Monoclinic FrAgCu2Se2 from first principles

The starting structure is a guess, made by putting other elements into another crystal's structure, with its cell estimated from like compounds, by learned potentials and a fit to DFT's volumes.

We optimised the atoms and lattice with plane-wave r2SCAN in our DFT code, keeping the symmetry. We then ran the hybrid HSE06 (our DFT code) and PBEsol+SOC (VASP) on the result. For comparison we relaxed it with PBEsol (our DFT code).

Computing times, on virtual CPUs of a shared AMD EPYC server
Method | k-points | One run
r2SCAN (our DFT code) | 5×5×3 | 48 s on 1 CPU
PBEsol (our DFT code) | 5×5×3 | 40 s on 1 CPU
PBEsol+SOC (VASP) | 5×5×3 | not given
r2SCAN+D3(BJ) (our DFT code) | 5×5×3 | 25 s on 1 CPU
TM (VASP) | 5×5×3 | not given
DD-PBE0 (VASP) | 3×3×2 | not given
HSE06 (our DFT code) | 3×3×2 | 68 s on 1 CPU
One run is the wall time to compute the 6-atom cell from scratch, at fixed geometry with those k-points, plus any analysis of its bands, orbitals and charges, which differs between methods. One run of DD-PBE0 (VASP) leaves out the run for its permittivity.

Monoclinic, C2/m (No. 12), with a = 9.930 Å, b = 5.346 Å, c = 7.277 Å, β = 91.5°
Cu 4f (1/4, 1/4, 1/2)
Se 4i (0.682, 0, 0.262)
Ag 2d (0, 1/2, 1/2)
Fr 2a (0, 0, 0)

Fr has 6 Se at 3.72 to 3.73 Å.

Band gap (eV): r2SCAN gives 1.86, HSE06 gives 2.70, PBEsol gives 1.52, PBEsol+SOC gives 1.51
Formation energy (eV/atom): r2SCAN gives −0.506, PBEsol gives −0.360
Volume per atom (Å³): r2SCAN gives 32.18, PBEsol gives 30.74
Mean static permittivity: r2SCAN gives 6.5, PBEsol gives 7.5
Bulk modulus (GPa): PBEsol gives 17
Harmonic-mean electron mass (m_e): r2SCAN gives 0.486
Harmonic-mean hole mass (m_e): r2SCAN gives 0.63, PBEsol gives 0.55
Mean electronic permittivity: r2SCAN gives 4.77, PBEsol gives 5.54
Shear modulus (GPa): PBEsol gives 8
Debye temperature from elasticity (K): PBEsol gives 130
Highest TO phonon at Γ (cm⁻¹): r2SCAN gives 326, PBEsol gives 332

In r2SCAN the valence edge is mainly Cu d and Se p. The machine-learned potential PET-MAD-S 1.6 has no result, as it relaxes the parent to another structure.

At 0 K, r2SCAN finds no imaginary vibration at the zone centre.